Relaxed structures: In0.875Al0.125P/InAs on InP(001)

Each layer is strained to the substrate's lattice, and an alloy is one quasirandom cell.

A superlattice of the two layers (Al3As24In45P24), relaxed in r2SCAN:
96
Lattice="8.3226 0 0 0 8.3226 0 0 0 36.2282" pbc="T T T"
In 0.005 0.005 0.681
In 4.155 0.005 0.671
In 0.004 4.156 0.678
Al 4.156 4.156 0.702
P 6.143 4.155 2.044
P 2.082 0.013 2.147
P 6.24 0.005 2.127
P 2.179 4.147 2.064
In 2.098 2.099 3.612
In 6.225 2.098 3.569
In 2.096 6.224 3.561
In 6.225 6.224 3.55
P 4.165 6.242 5.034
P 8.317 6.232 5.007
P 4.184 2.08 5.084
P 8.3 2.088 5.055
In 4.186 4.183 6.518
In 8.296 4.182 6.51
In 4.185 8.3 6.523
In 8.296 8.299 6.517
P 2.079 4.162 7.929
P 2.088 -0.001 7.958
P 6.243 4.267 8.026
P 6.23 8.217 8.053
In 2.103 2.097 9.402
In 6.223 2.096 9.399
In 2.1 6.226 9.402
Al 6.226 6.224 9.4
P 8.219 6.241 10.722
P 0 2.078 10.819
P 4.268 6.139 10.808
P 4.165 2.181 10.904
Al 4.184 4.183 12.219
In 8.302 4.185 12.228
In 4.184 8.298 12.224
In 8.3 8.295 12.231
P 2.189 4.187 13.56
P 6.134 4.167 13.608
P 2.083 8.302 13.66
P 6.24 8.319 13.711
In 2.105 2.108 15.068
In 6.22 2.109 15.121
In 2.105 6.218 15.114
In 6.219 6.216 15.132
P 0.015 2.105 16.547
P 4.147 2.087 16.597
P 0.006 6.219 16.567
P 4.156 6.238 16.619
In 0.006 0.006 18.014
In 4.156 0.007 18.07
In 0.007 4.156 18.062
In 4.156 4.156 18.081
As 2.066 0.003 19.627
As 6.258 0.005 19.615
As 2.076 4.16 19.649
As 6.248 4.158 19.636
In 2.077 2.075 21.212
In 6.247 2.076 21.205
In 2.077 6.248 21.208
In 6.247 6.248 21.198
As 4.164 2.079 22.782
As 8.321 2.08 22.789
As 4.165 6.245 22.778
As 8.32 6.243 22.785
In 4.162 -0.001 24.359
In 8.322 -0.001 24.361
In 4.162 4.163 24.359
In 8.322 4.163 24.362
As 2.08 0 25.934
As 6.242 0 25.936
As 2.079 4.162 25.939
As 6.243 4.162 25.941
In 2.076 2.077 27.515
In 6.246 2.077 27.515
In 2.076 6.246 27.514
In 6.246 6.246 27.515
As -0.001 2.067 29.103
As 4.161 2.076 29.082
As 4.161 6.247 29.081
As 0 6.256 29.101
In 4.162 4.162 30.647
In 4.162 -0.001 30.663
In 8.321 -0.001 30.708
In 8.321 4.162 30.659
As 2.086 4.163 32.221
As 6.235 4.164 32.225
As 2.104 8.321 32.267
As 6.217 8.321 32.271
In 2.111 2.102 33.817
In 6.21 2.102 33.822
In 2.111 6.221 33.822
In 6.21 6.221 33.83
As 0.001 2.079 35.339
As 4.158 2.192 35.448
As 0.003 6.243 35.35
As 4.156 6.131 35.459
